Relaxed surfaces of Cu4Ti (I4/m)

Miller indices refer to the conventional cell with roughly a = 5.8 Å, c = 3.6 Å. A slab's termination, or an adsorbate's site, needn't be the most stable one. Unless it was free, the lattice is the bulk crystal's, which may come from another functional.

A (121) slab (16 Cu and 4 Ti atoms), relaxed in RPBE:
20
Lattice="4.5986 0 0 2.2728 6.6221 0 0 0 21.2051" pbc="T T F"
Cu 1.537 2.653 7.335
Cu 3.816 4.043 7.339
Cu 6.113 5.282 7.313
Cu 1.562 0.013 7.39
Ti 3.863 1.35 7.407
Ti 5.348 3.997 9.436
Cu 3.068 0.021 9.547
Cu 0.77 1.327 9.537
Cu 3.066 2.652 9.533
Cu 3.036 5.332 9.523
Cu 2.291 1.334 11.673
Cu 4.586 2.659 11.668
Cu 2.288 3.965 11.658
Cu 4.593 5.276 11.683
Ti 2.281 6.611 11.769
Ti 1.493 2.636 13.798
Cu 3.794 3.972 13.815
Cu 3.819 1.332 13.871
Cu 6.114 5.325 13.893
Cu 3.813 6.565 13.866

A (121) slab with Cl added as an adsorbate (1 Cl, 32 Cu and 8 Ti atoms), relaxed in RPBE with the first 20 atoms held:
41
Lattice="-2.3259 6.6221 0 -9.1972 0 0 0 0 21.2051" pbc="T T F"
Cu -7.635 0.013 6.14
Cu -3.037 0.013 6.14
Cu -7.66 2.653 6.085
Cu -3.061 2.653 6.085
Cu -9.98 4.043 6.089
Cu -5.381 4.043 6.089
Cu -7.682 5.282 6.063
Cu -3.084 5.282 6.063
Ti -5.334 1.35 6.157
Ti -0.735 1.35 6.157
Ti -8.448 3.997 8.186
Ti -3.85 3.997 8.186
Cu -6.129 0.021 8.297
Cu -1.53 0.021 8.297
Cu -8.427 1.327 8.287
Cu -3.828 1.327 8.287
Cu -6.132 2.652 8.283
Cu -1.533 2.652 8.283
Cu -10.759 5.332 8.273
Cu -6.161 5.332 8.273
Cu -2.306 1.34 10.409
Cu -9.184 2.663 10.445
Cu -4.612 2.667 10.412
Cu -6.928 3.955 10.443
Cu -2.312 3.964 10.392
Cu -9.195 5.289 10.42
Cu -4.611 5.285 10.405
Cu -6.92 1.364 10.46
Ti -11.515 6.608 10.484
Ti -6.924 6.62 10.512
Ti -3.073 2.636 12.527
Cu -9.985 3.995 12.5
Cu -5.372 3.993 12.515
Cu -5.364 1.326 12.591
Cu -0.758 1.325 12.568
Cu -7.668 5.33 12.615
Cu -3.079 5.318 12.612
Cu -9.985 6.589 12.585
Cu -5.366 6.576 12.595
Ti -7.689 2.659 12.914
Cl -7.603 2.639 15.136

A (121) slab with OH added as an adsorbate (32 Cu, 1 H, 1 O and 8 Ti atoms), relaxed in RPBE with the first 20 atoms held:
42
Lattice="-2.3259 6.6221 0 -9.1972 0 0 0 0 21.2051" pbc="T T F"
Cu -7.635 0.013 6.14
Cu -3.037 0.013 6.14
Cu -7.66 2.653 6.085
Cu -3.061 2.653 6.085
Cu -9.98 4.043 6.089
Cu -5.381 4.043 6.089
Cu -7.682 5.282 6.063
Cu -3.084 5.282 6.063
Ti -5.334 1.35 6.157
Ti -0.735 1.35 6.157
Ti -8.448 3.997 8.186
Ti -3.85 3.997 8.186
Cu -6.129 0.021 8.297
Cu -1.53 0.021 8.297
Cu -8.427 1.327 8.287
Cu -3.828 1.327 8.287
Cu -6.132 2.652 8.283
Cu -1.533 2.652 8.283
Cu -10.759 5.332 8.273
Cu -6.161 5.332 8.273
Cu -2.301 1.341 10.406
Cu -4.61 2.669 10.407
Cu -6.926 3.957 10.445
Cu -2.306 3.967 10.388
Cu -9.192 5.293 10.418
Cu -4.609 5.286 10.404
Ti -4.596 0.001 10.51
Cu -6.918 1.369 10.463
Cu -9.178 2.666 10.453
Ti -11.513 6.61 10.483
Ti -3.074 2.639 12.514
Cu -9.981 3.997 12.5
Cu -5.369 3.993 12.517
Cu -5.359 1.332 12.589
Cu -0.757 1.324 12.57
Cu -7.668 5.333 12.611
Cu -3.077 5.319 12.612
Cu -9.982 6.59 12.58
Cu -5.363 6.577 12.592
Ti -7.685 2.657 12.99
O -7.647 2.648 14.775
H -7.623 2.683 15.738

A (121) slab (32 Cu and 8 Ti atoms), relaxed in RPBE with the first 20 atoms held:
40
Lattice="-2.3259 6.6221 0 -9.1972 0 0 0 0 21.2051" pbc="T T F"
Cu -7.635 0.013 6.14
Cu -3.037 0.013 6.14
Cu -7.66 2.653 6.085
Cu -3.061 2.653 6.085
Cu -9.98 4.043 6.089
Cu -5.381 4.043 6.089
Cu -7.682 5.282 6.063
Cu -3.084 5.282 6.063
Ti -5.334 1.35 6.157
Ti -0.735 1.35 6.157
Ti -8.448 3.997 8.186
Ti -3.85 3.997 8.186
Cu -6.129 0.021 8.297
Cu -1.53 0.021 8.297
Cu -8.427 1.327 8.287
Cu -3.828 1.327 8.287
Cu -6.132 2.652 8.283
Cu -1.533 2.652 8.283
Cu -10.759 5.332 8.273
Cu -6.161 5.332 8.273
Cu -6.906 1.338 10.421
Cu -2.307 1.338 10.42
Cu -9.21 2.662 10.419
Cu -4.613 2.662 10.418
Cu -6.909 3.967 10.407
Cu -2.309 3.968 10.405
Cu -9.203 5.279 10.432
Cu -4.604 5.278 10.432
Ti -11.515 6.615 10.519
Ti -6.915 6.614 10.519
Ti -7.703 2.641 12.547
Ti -3.105 2.642 12.539
Cu -5.377 1.336 12.621
Cu -0.777 1.338 12.622
Cu -10 3.979 12.564
Cu -5.404 3.979 12.564
Cu -7.683 5.331 12.641
Cu -3.083 5.331 12.639
Cu -9.982 6.571 12.616
Cu -5.383 6.572 12.613
